Relaxed point defects in Si3O6S (P21)

Each is one defect in a periodic cell, named by the atoms that it adds and removes. Nearby atoms may have rearranged, and its site needn't be the most stable one. Unless it was free, the lattice is the bulk crystal's, which may come from another functional.

S in place of one Si atom (O48S9Si23, charge -4), relaxed in r2SCAN:
80
Lattice="0 10.0973 0 -2.385 0 10.8094 11.2301 0 0.1292" pbc="T T T"
S 9.749 5.992 0.112
Si 4.649 6.055 0.107
S 9.41 1.168 0.267
S 0.869 3.144 0.256
O 5.073 4.507 0.276
S 0.948 8.266 0.458
O 3.798 0.788 1.229
S -0.239 1.462 1.245
O 7.348 3.649 1.207
S -0.209 6.538 1.33
O 3.901 6.527 1.457
O 7.552 8.472 1.456
Si 3.36 0.982 2.743
O 2.218 2.102 2.841
Si 7.601 3.975 2.751
O 2.873 4.621 2.907
Si 3.396 6.13 2.935
O 6.993 5.458 3.017
Si 7.607 8.98 2.973
O 6.938 0.345 3.074
O 9.128 3.935 3.274
O 2.836 9.661 3.264
O 2.212 7.133 3.379
O 4.629 1.42 3.645
O 9.092 9.027 3.586
O 6.772 2.92 3.673
Si 2.042 3.47 3.703
O 0.475 3.899 3.685
O 4.668 6.329 3.924
O 6.718 7.953 3.865
Si 6.195 1.452 3.986
O 0.412 8.968 3.992
Si 6.263 6.417 4.087
Si 1.971 8.575 4.054
Si 10.24 3.746 4.444
Si 10.176 8.855 4.768
O 10.058 2.313 5.166
O 2.606 3.18 5.157
O 6.44 1.083 5.528
O -1.2 4.856 5.468
O 6.716 5.946 5.549
O 9.994 7.417 5.454
O 2.478 8.516 5.566
O -1.25 9.962 5.787
S 2.674 4.695 6.238
Si -1.303 1.382 6.366
Si -1.215 6.187 6.377
O 4.185 4.227 6.684
O 2.119 0.595 6.995
Si 2.569 9.158 7.048
Si 6.853 1.441 7.064
O 8.452 1.613 7.118
Si 7.014 6.326 7.099
O 8.608 6.205 7.305
O 0.078 6.253 7.322
O 6.48 7.826 7.337
O -0.177 1.656 7.457
O 6.11 2.774 7.511
O 2.822 6.158 7.513
O 4.127 9.059 7.466
Si 5.188 4.034 7.926
O 6.353 0.223 7.975
O 6.2 5.306 8.018
O 1.568 8.33 8.015
Si 1.373 1.631 8.071
Si 1.447 6.697 8.109
Si 5.589 8.918 8.121
O 2.059 2.971 8.396
O 4.652 3.85 9.421
O 1.361 0.7 9.457
S 9.086 8.536 9.598
O 1.273 6.303 9.68
O 5.397 8.512 9.66
S 8.588 3.79 9.776
Si 2.329 0.743 10.722
O 3.388 1.959 10.828
Si 3.905 3.478 10.781
O 3.63 6.923 10.777
O 3.219 9.488 10.792
Si 4.36 8.359 10.871

S in place of one O atom (O47S9Si24, charge -4), relaxed in r2SCAN:
80
Lattice="0 10.0973 0 -2.385 0 10.8094 11.2301 0 0.1292" pbc="T T T"
Si 4.743 6.199 0.131
O 5.95 7.266 0.077
O 5.363 4.719 0.224
S 1.205 3.839 0.294
S 9.48 5.944 0.471
S 0.64 8.172 0.591
O 3.738 1.452 1.086
O 7.446 9.032 1.324
O 7.434 3.606 1.398
O 3.847 6.467 1.443
S -0.259 6.3 1.513
S 10.801 1.209 1.759
Si 3.411 1.147 2.618
O 2.78 9.765 2.812
Si 7.545 4.07 2.925
Si 3.323 6.205 2.938
Si 7.596 9.119 2.918
O 2.717 4.734 3.073
O 6.888 5.551 3.058
O 2.379 2.182 3.289
O 2.205 7.28 3.347
O 7.265 0.525 3.389
O 4.758 1.214 3.537
O 9.026 4.085 3.513
O 9.033 8.693 3.48
O 6.484 8.112 3.572
O 6.615 3.065 3.808
O 0.351 3.809 3.827
Si 1.943 8.811 3.798
O 0.367 9.07 3.802
Si 1.926 3.587 3.903
O 4.565 6.373 3.973
Si 6.162 6.601 4.037
Si 6.228 1.525 4.109
Si 10.121 3.617 4.621
Si 10.178 8.749 4.623
O 9.775 2.164 5.136
O -0.987 7.265 5.161
O 2.482 9.001 5.301
O 2.406 3.708 5.434
O 6.655 6.362 5.54
O 6.269 1.298 5.696
O -1.178 4.704 5.717
O 9.865 9.807 5.767
Si -1.194 6.184 6.339
Si -1.13 1.176 6.406
O 0.439 1.745 6.477
Si 2.823 9.139 6.864
Si 2.713 3.902 6.996
O 4.409 8.831 6.975
Si 7.017 1.181 7.144
O 8.549 1.547 7.114
O 4.31 3.657 7.114
Si 7.044 6.179 7.102
O 8.624 6.415 7.215
O 2.518 0.493 7.437
O 2.463 5.469 7.364
O -0.021 6.338 7.432
O 6.65 4.697 7.568
O 2.019 8.003 7.69
O 6.747 9.767 7.653
Si 1.223 1.423 8.019
O 1.901 2.993 8.027
Si 1.452 6.54 8.03
O 6.189 7.224 7.963
O 6.214 2.184 8.135
Si 5.561 3.648 8.128
Si 5.604 8.72 8.062
S -0.547 0.428 8.549
O 5.005 8.991 9.519
O 5.057 4.054 9.6
O 1.434 6.345 9.629
S 8.59 3.409 10.046
S 8.379 8.509 9.989
Si 2.177 1.184 10.45
O 3.527 2.165 10.647
S 7.596 1.591 10.846
Si 4.116 8.793 10.843
O 2.855 9.778 10.808
Si 4.155 3.612 10.867

S in place of one O atom (O47S9Si24, charge -3, atomic moments summing to 0.6 μB), loosely relaxed in r2SCAN:
80
Lattice="0 10.0973 0 -2.385 0 10.8094 11.2301 0 0.1292" pbc="T T T"
Si 4.734 6.201 0.13
O 5.952 7.258 0.085
O 5.345 4.715 0.227
S 1.257 3.933 0.28
S 9.562 5.865 0.382
S 0.767 8.004 0.566
O 3.706 1.452 1.069
O 7.448 9.012 1.344
O 7.434 3.628 1.407
O 3.823 6.469 1.433
S -0.252 6.089 1.5
S 10.878 1.394 1.669
Si 3.398 1.151 2.608
O 2.753 9.773 2.795
Si 7.528 4.068 2.946
Si 3.312 6.211 2.935
Si 7.583 9.12 2.941
O 2.687 4.745 3.065
O 6.9 5.562 3.071
O 2.359 2.191 3.264
O 2.191 7.288 3.341
O 7.258 0.534 3.391
O 4.744 1.214 3.521
O 9.021 4.069 3.51
O 9.038 8.715 3.482
O 6.484 8.115 3.61
O 6.595 3.067 3.823
O 0.343 3.811 3.83
Si 1.937 8.82 3.802
O 0.355 9.077 3.779
Si 1.922 3.589 3.911
O 4.556 6.372 3.962
Si 6.148 6.599 4.049
Si 6.207 1.523 4.111
Si 10.113 3.611 4.629
Si 10.18 8.749 4.635
O 9.786 2.144 5.119
O -0.977 7.251 5.143
O 2.483 9.019 5.298
O 2.412 3.692 5.435
O 6.606 6.339 5.558
O 6.237 1.282 5.697
O -1.201 4.694 5.725
O 9.873 9.788 5.797
Si -1.202 6.18 6.333
Si -1.138 1.175 6.407
O 0.434 1.727 6.488
Si 2.808 9.141 6.869
Si 2.705 3.906 6.998
O 4.393 8.825 7.003
Si 6.999 1.184 7.136
O 8.532 1.555 7.094
O 4.304 3.672 7.126
Si 7.03 6.182 7.107
O 8.611 6.434 7.197
O 2.444 5.473 7.349
O -0.048 6.33 7.445
O 2.503 0.488 7.456
O 6.654 4.708 7.615
O 1.985 8.006 7.675
O 6.745 9.776 7.681
Si 1.219 1.43 8.033
O 1.89 3.001 8.033
Si 1.436 6.539 8.023
O 6.207 7.239 7.989
O 6.216 2.194 8.138
Si 5.55 3.654 8.138
Si 5.595 8.728 8.075
S -0.593 0.481 8.585
O 5.06 4.047 9.62
O 1.429 6.35 9.625
O 5.039 8.986 9.556
S 8.74 3.556 9.946
S 8.492 8.259 9.996
Si 2.18 1.182 10.454
O 3.529 2.159 10.676
S 7.668 1.774 10.786
O 2.855 9.774 10.815
Si 4.141 3.614 10.881
Si 4.113 8.788 10.859
